Relaxed structures from a DFT study of an O vacancy in amorphous In-Zn oxide (In:Zn = 1:3)

They can include metastable forms and reference structures, such as a clean host or a free molecule. Learned potentials proposed many of the starting structures, and made any amorphous part.

A periodic cell (In18O80Zn54, charge +2), relaxed in r2SCAN:
152
Lattice="12.3963 0 0 0 12.3963 0 0 0 12.3963" pbc="T T T"
O 3.899 9.883 0.023
O 2.581 4.614 0.128
In 10.079 6.82 0.143
Zn 5.353 2.255 0.249
O 1.786 7.301 0.177
O 11.095 8.744 0.15
O 1.522 1.545 0.378
O 10.288 2.147 0.364
Zn 7.19 4.587 0.459
Zn 5.226 11.308 0.531
O 9.068 5.029 0.628
Zn 7.258 8.956 0.674
Zn 0.595 5.746 0.946
Zn 3.289 8.267 0.991
O 4.702 6.837 1.094
Zn 12.183 2.034 1.228
O 1.211 10.231 1.171
O 4.597 0.734 1.269
Zn 8.559 2.212 1.325
Zn 12.199 11.542 1.395
O 5.547 3.938 1.45
O 8.736 8.115 1.505
O 6.553 10.416 1.694
Zn 2.726 0.992 1.829
O 12.011 3.844 1.844
In 3.742 4.998 1.771
O 11.388 6.583 1.968
Zn 10.503 9.053 1.987
In 8.357 11.284 2.22
O 10.435 11.003 2.329
In 10.176 4.637 2.37
O 7.763 0.848 2.514
O 1.822 5.493 2.582
O 12.239 0.664 2.682
Zn 5.774 0.811 2.786
O 6.975 6.082 2.824
O 8.456 3.415 2.983
O 3.449 8.467 2.983
Zn 2.003 9.959 2.99
In 5.345 7.446 3.102
O 2.383 2.467 3.24
Zn 0.946 3.88 3.262
O 2.36 11.932 3.289
In 6.427 4.197 3.499
In 8.423 7.37 3.571
O 10.156 8.563 3.832
O 5.419 2.433 3.917
O 4.264 5.76 3.906
Zn 10.963 12.123 3.868
O 0.936 8.554 4.008
Zn 8.434 1.861 4.144
O 9.935 5.721 4.101
In 2.369 6.884 4.051
In 11.662 7.066 4.109
In 1.148 1.069 4.333
O 6.673 8.532 4.277
O 5.559 11.904 4.253
O 8.49 11.028 4.608
Zn 3.644 2.88 4.691
Zn 3.698 11.637 4.682
O 10.079 1.118 4.847
Zn 6.581 10.4 4.789
O 0.144 3.003 4.883
O 0.8 6.008 5.189
O 11.779 10.954 5.36
Zn 5.727 1.102 5.469
Zn 8.628 5.073 5.462
In 10.028 9.804 5.5
O 2.881 10.187 5.615
O 3.816 1.09 5.653
O 6.605 4.444 5.651
O 8.338 6.924 5.724
Zn 10.89 2.567 5.879
Zn 8.828 0.063 6.023
O 7.491 1.464 5.958
In 0.895 9.492 5.97
Zn 1.051 4.236 6.088
O 3.045 4.054 6.166
Zn 4.824 5.153 6.247
O 11.491 8.046 6.198
O 1.071 0.684 6.37
O 9.357 3.71 6.497
In 6.91 8.056 6.675
O 5.839 9.913 6.689
O 4.942 7.126 6.75
Zn 9.821 7.327 6.941
In 3.875 8.928 6.907
Zn 7.476 3.168 6.98
O 8.855 9.099 7.085
Zn 0.354 6.683 7.162
O 1.964 7.965 7.193
Zn 12.112 11.964 7.183
In 2.835 1.021 7.419
O 9.97 11.81 7.414
O 11.06 2.324 7.848
O 0.11 4.778 7.775
O 0.975 10.469 7.968
Zn 10.505 4.258 8.095
Zn 2.81 4.227 8.244
O 4.661 4.782 8.318
O 9.838 6.128 8.381
Zn 5.625 10.867 8.443
Zn 9.099 10.438 8.485
O 4.235 12.316 8.507
O 6.949 7.187 8.708
Zn 10.289 0.823 8.789
Zn 0.296 2.355 8.788
O 2.227 2.4 8.802
Zn 5.018 6.629 8.764
O 7.126 3.457 8.865
Zn 1.391 8.588 8.986
O 4.027 9.637 8.958
O 12.373 7.292 9.124
Zn 2.594 11.018 9.119
O 12.132 0.206 9.215
O 7.348 10.432 9.358
In 8.198 5.642 9.643
Zn 10.591 7.748 9.588
O 10.462 9.762 9.741
Zn 12.184 10.714 9.707
Zn 5.409 3.854 9.833
Zn 0.21 5.496 9.85
O 2.042 4.898 9.914
Zn 7.538 8.562 10.005
O 9.628 4.005 10.085
O 8.955 0.673 10.187
Zn 4.265 0.643 10.38
In 8.177 2.569 10.405
O 4.167 7.112 10.438
O 1.236 9.666 10.606
O 0.13 2.678 10.746
O 9.035 7.364 10.736
O 2.43 12.235 10.673
Zn 4.507 9.054 10.762
O 4.358 2.575 10.933
Zn 7.513 11.694 10.881
O 6.578 5.17 11.03
Zn 0.598 0.671 11.073
In 2.209 3.074 11.201
Zn 2.681 6.166 11.238
O 5.724 12.134 11.235
O 6.329 8.513 11.506
Zn 10.969 3.721 11.55
Zn 10.238 10.199 11.634
O 11.73 5.553 11.654
Zn 5.606 6.68 11.766
Zn 10.013 0.449 11.9
O 11.657 11.797 11.909
Zn 2.26 10.857 12.013
O 7.294 2.555 12.267
Zn 0.587 8.736 12.256
O 8.778 11.272 12.351

A periodic cell (In18O80Zn54, charge +2), relaxed in HSE06:
152
Lattice="12.3963 0 0 0 12.3963 0 0 0 12.3963" pbc="T T T"
O 3.907 9.874 0.014
O 2.657 4.607 0.119
Zn 5.332 2.273 0.246
In 10.085 6.838 0.179
O 1.787 7.296 0.178
O 11.103 8.747 0.172
O 1.515 1.572 0.386
O 10.286 2.159 0.359
Zn 7.198 4.559 0.42
Zn 5.232 11.311 0.512
O 9.063 5.056 0.637
Zn 7.253 8.946 0.693
Zn 0.572 5.774 0.962
Zn 3.307 8.258 0.985
O 4.736 6.842 1.101
Zn 12.169 2.047 1.244
O 1.22 10.233 1.176
O 4.596 0.736 1.263
Zn 8.552 2.211 1.307
O 5.556 3.955 1.445
Zn 12.204 11.54 1.397
O 8.732 8.107 1.532
O 6.577 10.436 1.678
Zn 2.726 1.006 1.838
In 3.76 5.024 1.77
O 11.977 3.853 1.873
O 11.373 6.597 1.994
Zn 10.504 9.037 2.015
In 8.377 11.291 2.18
O 10.434 10.989 2.332
In 10.154 4.651 2.379
O 7.772 0.835 2.493
O 1.822 5.483 2.551
O 12.237 0.659 2.689
Zn 5.777 0.79 2.778
O 6.96 6.077 2.887
O 8.455 3.408 2.968
O 3.442 8.452 2.975
Zn 2.004 9.959 2.993
In 5.331 7.429 3.131
O 2.368 2.465 3.256
Zn 0.935 3.885 3.266
O 2.35 11.938 3.3
In 6.437 4.174 3.485
In 8.406 7.372 3.591
O 5.414 2.431 3.894
O 4.223 5.771 3.889
O 10.142 8.543 3.857
Zn 10.966 12.106 3.873
In 2.336 6.885 4.005
O 0.923 8.55 4.012
Zn 8.446 1.839 4.118
O 9.908 5.721 4.107
In 11.641 7.058 4.138
O 5.547 11.89 4.245
In 1.138 1.08 4.328
O 6.663 8.53 4.265
O 8.507 11.016 4.606
Zn 3.645 2.877 4.691
Zn 3.684 11.643 4.695
O 10.095 1.121 4.838
Zn 6.593 10.399 4.776
O 0.143 3.003 4.897
O 0.796 6.005 5.156
Zn 5.731 1.093 5.44
O 11.773 10.922 5.367
Zn 8.578 5.073 5.464
In 10.027 9.793 5.501
O 6.594 4.42 5.638
O 2.889 10.16 5.609
O 3.827 1.097 5.66
O 8.322 6.932 5.745
O 7.503 1.441 5.902
Zn 10.876 2.575 5.886
Zn 8.846 0.056 6.006
In 0.905 9.482 5.967
Zn 1.051 4.248 6.085
O 3.048 4.06 6.168
O 11.492 8.025 6.204
O 1.091 0.659 6.346
Zn 4.831 5.153 6.268
O 9.331 3.727 6.515
In 6.918 8.072 6.698
O 5.845 9.906 6.689
O 4.966 7.139 6.769
In 3.882 8.921 6.904
Zn 7.464 3.114 6.971
Zn 9.81 7.325 6.951
O 8.87 9.108 7.088
Zn 0.36 6.693 7.168
O 1.97 7.969 7.182
Zn 12.126 11.955 7.177
In 2.833 1.039 7.401
O 9.982 11.829 7.412
O 0.106 4.802 7.768
O 11.057 2.354 7.857
O 0.979 10.461 7.964
Zn 10.488 4.282 8.084
Zn 2.809 4.235 8.255
O 4.66 4.797 8.321
O 9.86 6.165 8.426
Zn 5.617 10.872 8.435
Zn 9.118 10.457 8.48
O 4.193 12.304 8.493
O 6.985 7.206 8.729
Zn 10.302 0.835 8.781
Zn 0.294 2.355 8.798
O 2.223 2.406 8.769
O 6.947 3.065 8.818
Zn 5.058 6.625 8.779
O 4.03 9.624 8.949
Zn 1.4 8.602 8.976
O -0.001 7.303 9.145
Zn 2.604 11.025 9.114
O 12.151 0.226 9.205
O 7.36 10.458 9.344
Zn 10.63 7.801 9.61
In 8.268 5.75 9.74
Zn 12.204 10.739 9.713
Zn 5.393 3.775 9.775
O 10.477 9.797 9.75
O 2.034 4.89 9.931
Zn 0.213 5.508 9.858
Zn 7.533 8.61 10.012
O 9.536 4.016 10.074
O 8.982 0.689 10.193
Zn 4.26 0.64 10.372
In 8.124 2.545 10.374
O 4.182 7.103 10.445
O 1.238 9.669 10.607
O 0.129 2.699 10.749
O 2.426 12.231 10.681
O 9.072 7.436 10.78
Zn 4.515 9.042 10.759
O 4.32 2.562 10.937
Zn 7.529 11.718 10.87
O 6.612 5.158 10.977
Zn 0.614 0.686 11.079
In 2.198 3.088 11.223
Zn 2.698 6.156 11.247
O 5.726 12.12 11.21
Zn 10.929 3.728 11.538
O 6.343 8.5 11.514
O 11.703 5.554 11.662
Zn 10.261 10.208 11.651
Zn 5.619 6.666 11.753
Zn 10.034 0.462 11.883
O 11.673 11.811 11.911
Zn 2.268 10.84 12.005
O 7.285 2.552 12.251
Zn 0.598 8.744 12.262
O 8.794 11.286 12.345

A periodic cell (In18O80Zn54, charge +2), relaxed in r2SCAN:
152
Lattice="12.3963 0 0 0 12.3963 0 0 0 12.3963" pbc="T T T"
O 11.108 8.723 0.046
O 3.984 9.888 0.045
O 8.832 11.396 0
O 2.888 4.591 0.084
In 10.06 6.831 0.058
O 1.846 7.302 0.201
Zn 5.422 2.273 0.27
O 1.607 1.598 0.42
O 10.378 2.169 0.375
Zn 7.265 4.571 0.499
O 9.149 5.046 0.593
Zn 5.305 11.331 0.584
Zn 7.324 8.984 0.72
Zn 0.596 5.86 1.02
Zn 3.379 8.26 0.99
O 4.805 6.845 1.104
O 1.263 10.211 1.169
O 4.719 0.754 1.338
Zn 12.243 2.063 1.273
Zn 8.618 2.179 1.294
Zn 12.282 11.55 1.399
O 5.671 3.895 1.537
O 8.796 8.067 1.492
O 6.656 10.448 1.732
Zn 2.833 1.01 1.847
O 12.055 3.905 1.842
In 3.868 4.981 1.811
O 11.406 6.727 2.005
Zn 10.602 8.912 2.004
O 10.546 10.897 2.299
In 8.47 11.306 2.286
In 10.226 4.729 2.383
O 1.883 5.489 2.535
O 7.92 0.883 2.614
O 12.301 0.663 2.693
O 8.532 3.478 2.823
Zn 5.925 0.848 2.856
O 7.048 6.058 2.859
O 3.509 8.466 2.98
Zn 2.056 9.941 2.99
In 5.412 7.425 3.116
Zn 1.023 3.878 3.239
O 2.478 2.48 3.258
O 2.411 11.917 3.284
In 6.571 4.184 3.615
In 8.493 7.329 3.623
O 4.302 5.747 3.887
O 10.181 8.567 3.898
Zn 11.09 11.989 3.86
In 2.424 6.877 4.015
O 0.994 8.542 4.032
Zn 8.833 2.077 4.098
O 5.595 2.397 4.067
O 10.057 5.693 4.198
In 11.707 7.079 4.195
In 1.236 1.069 4.341
O 6.718 8.51 4.295
O 5.612 11.887 4.264
O 8.526 10.993 4.625
Zn 3.77 2.856 4.704
Zn 3.751 11.603 4.676
Zn 6.618 10.374 4.784
O 10.186 0.945 4.854
O 0.201 2.997 4.855
O 0.9 6.002 5.201
O 11.858 10.882 5.377
O 3.815 1.05 5.619
Zn 5.778 0.983 5.592
In 10.049 9.813 5.579
O 2.941 10.162 5.641
O 8.385 6.917 5.721
Zn 10.97 2.492 5.836
O 9.091 3.195 5.785
O 6.595 4.44 5.771
Zn 8.796 5.058 5.769
Zn 8.75 0.12 5.979
In 0.963 9.471 5.998
Zn 1.123 4.213 6.06
O 3.099 3.981 6.213
O 11.553 8.01 6.263
O 1.081 0.725 6.389
Zn 4.853 5.102 6.354
O 7.262 1.069 6.701
In 6.945 8.018 6.664
O 5.906 9.889 6.7
O 4.956 7.107 6.774
Zn 7.42 3.006 6.941
Zn 9.895 7.296 7.031
In 3.935 8.926 6.955
Zn 0.446 6.664 7.164
O 8.95 9.034 7.201
Zn 12.15 11.94 7.163
O 2.002 7.971 7.275
O 10.019 11.783 7.333
In 2.877 1.108 7.403
O 11.037 2.39 7.803
O 0.244 4.789 7.795
O 9.516 5.595 7.787
O 1.013 10.493 8.002
Zn 10.758 4.239 8.291
Zn 2.781 4.263 8.289
O 4.648 4.785 8.404
Zn 5.7 10.935 8.403
Zn 9.113 10.518 8.488
O 4.241 12.341 8.493
Zn 10.271 0.814 8.686
O 6.971 7.184 8.694
Zn 0.302 2.268 8.821
O 2.242 2.422 8.837
Zn 5.036 6.642 8.789
O 7.234 3.551 8.855
Zn 1.371 8.623 9.007
O 4.111 9.677 8.978
O 12.294 7.302 9.113
Zn 2.67 11.053 9.077
O 12.144 0.297 9.184
O 7.391 10.46 9.374
In 8.208 5.581 9.486
Zn 10.73 8.086 9.741
O 10.491 9.991 9.817
Zn 12.272 10.853 9.794
Zn 5.484 3.865 9.874
O 2.07 4.961 9.972
Zn 0.286 5.604 9.98
Zn 7.592 8.563 9.954
O 9.764 4.061 10.115
O 9.014 0.712 10.16
Zn 4.321 0.631 10.381
In 8.273 2.621 10.386
O 4.26 7.161 10.478
O 9.152 7.307 10.514
O 1.233 9.653 10.632
O 2.462 12.224 10.684
O 0.199 2.708 10.774
Zn 4.638 9.104 10.773
O 4.439 2.545 10.934
Zn 7.564 11.732 10.898
O 6.673 5.169 11.043
Zn 0.698 0.731 11.14
In 2.294 3.099 11.206
O 5.753 12.09 11.245
Zn 2.818 6.176 11.298
O 6.459 8.521 11.515
Zn 11.047 3.754 11.633
O 11.791 5.602 11.732
Zn 10.098 0.516 11.845
Zn 5.719 6.69 11.774
Zn 10.283 10.304 11.753
O 11.746 11.848 11.911
Zn 2.333 10.816 11.999
O 7.368 2.543 12.235
Zn 0.626 8.726 12.289

A periodic cell (In18O80Zn54, charge +2), relaxed in HSE06:
152
Lattice="12.3963 0 0 0 12.3963 0 0 0 12.3963" pbc="T T T"
O 11.104 8.706 0.036
O 3.987 9.891 0.039
O 2.967 4.582 0.069
In 10.054 6.823 0.067
O 1.85 7.302 0.194
Zn 5.417 2.287 0.264
O 1.607 1.614 0.431
O 10.377 2.17 0.37
Zn 7.265 4.57 0.493
O 9.147 5.058 0.62
Zn 5.311 11.343 0.568
Zn 7.325 8.988 0.728
Zn 0.581 5.886 1.03
Zn 3.389 8.26 0.986
O 4.825 6.858 1.114
O 1.259 10.207 1.171
O 4.724 0.764 1.336
Zn 12.233 2.062 1.292
Zn 8.617 2.192 1.294
Zn 12.276 11.541 1.406
O 5.673 3.905 1.543
O 8.79 8.051 1.492
O 6.68 10.475 1.714
In 3.885 5.006 1.805
Zn 2.84 1.023 1.859
O 12.026 3.894 1.88
O 11.402 6.735 2.02
Zn 10.586 8.894 2.006
O 10.533 10.883 2.3
In 8.478 11.327 2.265
In 10.216 4.736 2.396
O 1.888 5.476 2.504
O 7.927 0.885 2.608
O 12.296 0.649 2.706
O 8.531 3.48 2.83
Zn 5.927 0.843 2.858
O 7.025 6.056 2.896
O 3.493 8.456 2.975
Zn 2.054 9.94 2.991
In 5.393 7.416 3.136
Zn 1.019 3.882 3.246
O 2.468 2.473 3.275
O 2.404 11.919 3.293
In 6.574 4.173 3.609
In 8.47 7.331 3.624
O 4.266 5.764 3.869
O 10.16 8.551 3.903
Zn 11.08 11.979 3.868
In 2.393 6.873 3.976
O 0.981 8.536 4.034
Zn 8.835 2.084 4.108
O 5.591 2.402 4.06
O 10.031 5.71 4.189
In 11.688 7.077 4.204
In 1.23 1.072 4.335
O 6.704 8.515 4.265
O 5.602 11.882 4.263
O 8.533 10.99 4.624
Zn 3.766 2.853 4.714
Zn 3.738 11.611 4.688
Zn 6.623 10.374 4.774
O 10.183 0.946 4.854
O 0.215 2.989 4.875
O 0.887 5.992 5.16
O 11.836 10.849 5.382
Zn 5.779 0.983 5.578
O 3.821 1.055 5.634
In 10.035 9.796 5.562
O 2.938 10.147 5.64
O 8.354 6.931 5.718
Zn 10.973 2.486 5.84
O 9.101 3.206 5.789
O 6.596 4.43 5.76
Zn 8.763 5.065 5.762
Zn 8.764 0.108 5.989
In 0.962 9.463 5.988
Zn 1.131 4.224 6.065
O 3.107 4 6.213
O 11.546 7.984 6.255
O 1.095 0.683 6.364
Zn 4.863 5.104 6.372
O 7.268 1.074 6.676
In 6.939 8.024 6.678
O 5.901 9.874 6.694
O 4.96 7.119 6.786
Zn 7.434 3 6.947
In 3.927 8.921 6.949
Zn 9.876 7.29 7.011
Zn 0.441 6.666 7.154
O 8.956 9.039 7.187
Zn 12.149 11.926 7.159
O 1.994 7.974 7.255
O 10.027 11.796 7.35
In 2.863 1.083 7.395
O 11.05 2.399 7.808
O 0.236 4.805 7.79
O 9.495 5.598 7.787
O 1.009 10.481 7.997
Zn 2.804 4.243 8.304
Zn 10.745 4.245 8.269
O 4.66 4.788 8.415
Zn 5.696 10.918 8.398
Zn 9.131 10.507 8.484
O 4.22 12.327 8.483
Zn 10.287 0.823 8.692
O 6.984 7.186 8.695
Zn 0.311 2.269 8.832
O 2.247 2.409 8.805
Zn 5.049 6.643 8.796
O 7.248 3.547 8.869
Zn 1.346 8.626 8.987
O 4.109 9.662 8.966
O 12.29 7.302 9.126
Zn 2.671 11.04 9.089
O 12.157 0.301 9.186
O 7.402 10.458 9.366
In 8.215 5.586 9.489
Zn 10.745 8.091 9.792
O 10.498 9.992 9.826
Zn 12.274 10.859 9.792
Zn 5.497 3.863 9.879
O 2.072 4.945 9.984
Zn 0.295 5.607 9.983
Zn 7.598 8.56 9.96
O 9.765 4.07 10.118
O 9.019 0.742 10.159
Zn 4.317 0.629 10.37
In 8.286 2.638 10.395
O 4.267 7.161 10.482
O 9.158 7.295 10.527
O 1.235 9.655 10.624
O 2.462 12.218 10.692
O 0.224 2.713 10.78
Zn 4.641 9.101 10.771
O 4.431 2.541 10.925
Zn 7.573 11.741 10.881
O 6.686 5.182 11.042
Zn 0.713 0.736 11.15
In 2.3 3.109 11.228
O 5.761 12.097 11.228
Zn 2.831 6.168 11.3
O 6.469 8.53 11.517
Zn 11.056 3.753 11.631
O 11.79 5.604 11.742
Zn 10.105 0.521 11.834
Zn 5.726 6.704 11.771
Zn 10.3 10.31 11.762
O 11.752 11.857 11.918
Zn 2.332 10.803 11.997
O 7.372 2.556 12.229
Zn 0.629 8.728 12.283
O 8.844 11.406 12.384

A periodic cell (In18O80Zn54, charge +2), relaxed in r2SCAN:
152
Lattice="12.3963 0 0 0 12.3963 0 0 0 12.3963" pbc="T T T"
O 2.916 4.518 0.101
In 10.013 6.858 0.193
O 1.792 7.255 0.228
O 11.105 8.731 0.175
O 1.527 1.532 0.322
Zn 5.326 2.3 0.265
O 10.305 2.142 0.354
Zn 7.208 4.545 0.424
Zn 5.241 11.286 0.465
O 9.053 5.042 0.653
Zn 7.248 8.927 0.677
Zn 0.524 5.821 1.034
Zn 3.33 8.27 0.975
O 4.768 6.86 1.096
O 1.234 10.221 1.138
O 4.624 0.703 1.213
Zn 12.194 2.019 1.191
Zn 8.576 2.163 1.302
Zn 12.231 11.542 1.361
O 5.626 3.933 1.475
O 8.738 8.138 1.546
O 6.577 10.425 1.653
Zn 2.741 0.936 1.762
O 12.017 3.855 1.787
In 3.827 5.012 1.822
O 11.353 6.622 2.032
Zn 10.58 9.005 2.045
In 8.418 11.229 2.171
O 10.49 10.962 2.332
In 10.184 4.614 2.383
O 7.825 0.786 2.493
O 1.84 5.468 2.526
Zn 5.833 0.704 2.714
O 12.265 0.654 2.654
O 7.004 6.069 2.89
O 8.512 3.357 2.969
O 3.476 8.48 2.956
Zn 2.008 9.95 2.963
In 5.382 7.455 3.122
O 2.418 2.413 3.151
Zn 0.995 3.821 3.158
O 2.383 11.903 3.259
In 6.515 4.143 3.487
In 8.457 7.351 3.615
O 5.543 2.339 3.841
O 4.258 5.792 3.885
O 10.181 8.538 3.889
Zn 11.007 12.101 3.863
In 2.374 6.903 3.975
O 0.932 8.545 3.981
Zn 8.482 1.791 4.123
O 9.952 5.666 4.14
In 11.673 7.024 4.175
O 5.577 11.819 4.188
In 1.191 1.039 4.304
O 6.72 8.518 4.302
Zn 3.764 2.763 4.526
O 8.55 11.008 4.626
Zn 3.715 11.57 4.667
O 0.17 2.983 4.789
Zn 6.65 10.389 4.805
O 10.143 1.105 4.854
O 0.877 5.987 5.157
Zn 5.766 0.995 5.409
O 11.843 10.941 5.376
Zn 8.615 5.041 5.494
In 10.083 9.805 5.54
O 3.86 1.004 5.579
O 6.602 4.404 5.638
O 2.918 10.097 5.57
O 8.383 6.894 5.772
O 7.51 1.393 5.918
Zn 10.955 2.58 5.859
Zn 1.275 4.16 5.868
Zn 8.89 0.051 6.034
O 3.215 3.849 6.03
In 0.934 9.44 5.97
Zn 4.806 5.09 6.242
O 11.565 7.968 6.23
O 1.152 0.757 6.36
O 9.312 3.615 6.473
O 4.994 7.095 6.741
In 6.956 8.05 6.689
O 5.891 9.907 6.695
Zn 7.408 3.08 6.931
In 3.93 8.903 6.903
Zn 9.886 7.282 6.973
O 8.938 9.062 7.128
Zn 0.499 6.579 7.164
O 2.027 7.929 7.226
Zn 12.241 11.992 7.186
In 2.931 1.302 7.355
O 10.031 11.83 7.419
O 0.711 4.661 7.681
O 11.136 2.427 7.861
O 1.027 10.436 7.944
Zn 10.223 4.122 8.172
Zn 2.635 4.451 8.317
O 4.525 4.812 8.327
O 9.87 6.029 8.389
Zn 5.644 10.915 8.435
O 4.227 12.38 8.42
Zn 9.156 10.471 8.485
Zn 0.373 2.82 8.743
O 6.97 7.18 8.721
Zn 10.399 0.865 8.777
O 7.011 3.323 8.804
Zn 5.032 6.63 8.754
O 2.296 2.496 8.876
O 4.059 9.678 8.927
Zn 1.433 8.574 8.985
Zn 2.641 11.115 8.955
O 12.372 7.25 9.076
O 12.161 0.147 9.184
O 7.392 10.442 9.317
Zn 10.615 7.773 9.583
In 8.201 5.681 9.699
Zn 12.225 10.683 9.696
Zn 5.331 3.81 9.762
O 10.489 9.752 9.753
Zn 7.559 8.598 9.981
O 8.999 0.679 10.137
O 9.518 3.963 10.12
O 1.963 4.945 10.105
Zn 0.246 5.704 10.152
Zn 4.276 0.621 10.335
In 8.061 2.499 10.362
O 4.189 7.132 10.431
O 1.208 9.585 10.615
O 2.436 12.204 10.606
O 0.111 2.728 10.718
O 9.06 7.383 10.727
Zn 4.537 9.079 10.722
Zn 0.61 0.705 10.94
O 4.397 2.517 10.918
Zn 7.553 11.671 10.864
O 6.573 5.14 11.002
O 5.72 12.008 11.114
In 2.24 3.049 11.219
Zn 2.812 6.136 11.358
O 6.359 8.507 11.485
Zn 10.933 3.711 11.555
Zn 10.304 10.213 11.65
Zn 5.634 6.676 11.748
Zn 10.052 0.466 11.839
O 11.642 5.574 11.777
Zn 2.255 10.823 11.928
O 11.692 11.814 11.883
O 7.29 2.508 12.264
Zn 0.603 8.708 12.285
O 8.822 11.288 12.327
O 3.901 9.868 12.384

A periodic cell (In18O80Zn54, charge +2), relaxed in HSE06:
152
Lattice="12.3963 0 0 0 12.3963 0 0 0 12.3963" pbc="T T T"
O 3.01 4.508 0.077
In 10.02 6.862 0.215
O 1.797 7.252 0.219
O 11.11 8.728 0.19
O 1.525 1.558 0.332
Zn 5.313 2.315 0.258
O 10.302 2.146 0.351
Zn 7.214 4.535 0.403
Zn 5.244 11.295 0.45
O 9.054 5.058 0.669
Zn 7.243 8.919 0.692
Zn 0.507 5.841 1.044
Zn 3.345 8.267 0.969
O 4.8 6.873 1.1
O 1.237 10.22 1.144
O 4.625 0.709 1.213
Zn 12.181 2.023 1.21
Zn 8.57 2.177 1.294
Zn 12.23 11.536 1.365
O 5.636 3.943 1.48
O 8.733 8.122 1.558
O 6.601 10.446 1.634
Zn 2.745 0.953 1.777
O 11.988 3.853 1.82
In 3.849 5.038 1.809
O 11.347 6.631 2.05
Zn 10.567 8.992 2.061
In 8.43 11.253 2.113
O 10.475 10.951 2.332
In 10.169 4.624 2.393
O 7.832 0.783 2.478
O 1.849 5.453 2.488
O 12.258 0.643 2.665
Zn 5.832 0.694 2.717
O 6.989 6.062 2.937
O 3.466 8.468 2.948
O 8.512 3.355 2.967
Zn 2.012 9.95 2.969
In 5.369 7.443 3.142
O 2.405 2.408 3.171
Zn 0.989 3.827 3.164
O 2.373 11.908 3.274
In 6.518 4.126 3.478
In 8.439 7.35 3.624
O 5.537 2.339 3.833
O 4.226 5.806 3.857
In 2.346 6.896 3.93
O 10.165 8.519 3.904
Zn 10.999 12.085 3.871
O 0.925 8.54 3.987
Zn 8.488 1.777 4.111
O 9.931 5.673 4.138
In 11.657 7.019 4.19
O 5.566 11.813 4.191
In 1.181 1.049 4.301
O 6.711 8.519 4.279
Zn 3.761 2.762 4.538
O 8.561 11.004 4.645
Zn 3.701 11.584 4.685
O 0.179 2.981 4.809
Zn 6.658 10.388 4.79
O 10.153 1.11 4.851
O 0.87 5.979 5.113
Zn 5.768 0.994 5.392
O 11.825 10.904 5.383
Zn 8.578 5.044 5.485
In 10.07 9.789 5.534
O 3.867 1.017 5.602
O 6.597 4.389 5.627
O 2.92 10.085 5.576
O 8.363 6.903 5.78
O 7.518 1.381 5.89
Zn 10.947 2.59 5.866
Zn 1.285 4.174 5.872
Zn 8.904 0.051 6.03
O 3.223 3.884 6.014
In 0.939 9.43 5.965
O 11.568 7.935 6.232
O 1.159 0.719 6.339
Zn 4.814 5.09 6.258
O 9.296 3.635 6.484
In 6.96 8.059 6.708
O 5.894 9.893 6.691
O 5.01 7.108 6.755
Zn 7.405 3.053 6.924
In 3.93 8.895 6.897
Zn 9.875 7.273 6.969
O 8.953 9.065 7.129
Zn 0.503 6.583 7.157
O 2.026 7.934 7.211
Zn 12.236 11.976 7.182
In 2.911 1.265 7.357
O 10.041 11.854 7.429
O 0.726 4.681 7.681
O 11.134 2.457 7.868
O 1.022 10.424 7.941
Zn 10.191 4.136 8.175
Zn 2.639 4.442 8.322
O 4.528 4.821 8.331
O 9.872 6.053 8.417
Zn 5.638 10.906 8.421
O 4.203 12.361 8.416
Zn 9.176 10.481 8.477
Zn 0.38 2.828 8.743
O 6.995 7.196 8.732
Zn 10.416 0.883 8.778
O 2.299 2.489 8.844
O 6.91 3.094 8.782
Zn 5.06 6.623 8.763
O 4.062 9.66 8.917
Zn 1.418 8.578 8.97
Zn 2.642 11.096 8.97
O 12.38 7.25 9.095
O 12.178 0.163 9.179
O 7.404 10.459 9.301
Zn 10.636 7.804 9.6
Zn 5.309 3.747 9.717
Zn 12.235 10.703 9.701
In 8.244 5.75 9.757
O 10.499 9.774 9.759
Zn 7.557 8.628 9.986
O 9.011 0.707 10.14
O 9.47 3.976 10.113
O 1.961 4.929 10.12
Zn 0.253 5.705 10.163
Zn 4.272 0.61 10.329
In 8.037 2.5 10.352
O 4.202 7.125 10.436
O 1.21 9.589 10.612
O 2.432 12.199 10.615
O 0.12 2.742 10.72
Zn 4.541 9.068 10.72
O 9.086 7.426 10.761
Zn 7.565 11.694 10.84
Zn 0.622 0.717 10.942
O 4.368 2.5 10.916
O 6.609 5.144 10.976
O 5.732 12.014 11.105
In 2.238 3.062 11.241
Zn 2.826 6.127 11.357
O 6.371 8.506 11.488
Zn 10.918 3.712 11.552
Zn 5.647 6.673 11.736
Zn 10.323 10.215 11.661
Zn 10.067 0.476 11.821
O 11.631 5.574 11.783
Zn 2.257 10.81 11.928
O 11.702 11.823 11.886
O 7.286 2.514 12.254
Zn 0.611 8.714 12.287
O 8.835 11.3 12.309
O 3.907 9.868 12.375
